Relaxed crystal structures

GdThAs2 (R-3m), relaxed in r2SCAN:
{"group": "R-3m", "cell": {"a": 4.216, "c": 20.53}, "sites": [["Gd", "3a", 0, 0, 0], ["Th", "3b", 0, 0, 0.5], ["As", "6c", 0, 0, 0.2515]]}

LiGdSn2 (P4/mmm), relaxed in r2SCAN:
{"group": "P4/mmm", "cell": {"a": 4.652, "c": 4.427}, "sites": [["Li", "1a", 0, 0, 0], ["Gd", "1c", 0.5, 0.5, 0], ["Sn", "2e", 0, 0.5, 0.5]]}

LiGdSn2 (Cmcm), relaxed in r2SCAN:
{"group": "Cmcm", "cell": {"a": 4.477, "b": 18.998, "c": 4.452}, "sites": [["Gd", "4c", 0, 0.108, 0.25], ["Li", "4c", 0, 0.3251, 0.25], ["Sn", "4c", 0, 0.4554, 0.25], ["Sn", "4c", 0, 0.7501, 0.25]]}

GdCuSi2 (Cmcm), relaxed in r2SCAN:
{"group": "Cmcm", "cell": {"a": 4.069, "b": 16.849, "c": 3.983}, "sites": [["Gd", "4c", 0, 0.1027, 0.25], ["Cu", "4c", 0, 0.3263, 0.25], ["Si", "4c", 0, 0.463, 0.25], ["Si", "4c", 0, 0.7511, 0.25]]}

LiGdSb2 (P4/nmm), relaxed in r2SCAN:
{"group": "P4/nmm", "origin": 2, "cell": {"a": 4.259, "c": 10.99}, "sites": [["Gd", "2c", 0.25, 0.25, 0.2685], ["Li", "2a", 0.75, 0.25, 0], ["Sb", "2b", 0.75, 0.25, 0.5], ["Sb", "2c", 0.25, 0.25, 0.8339]]}

GdAgSb2 (P4/nmm), relaxed in r2SCAN:
{"group": "P4/nmm", "origin": 2, "cell": {"a": 4.313, "c": 10.725}, "sites": [["Gd", "2c", 0.25, 0.25, 0.2657], ["Ag", "2a", 0.75, 0.25, 0], ["Sb", "2b", 0.75, 0.25, 0.5], ["Sb", "2c", 0.25, 0.25, 0.8214]]}
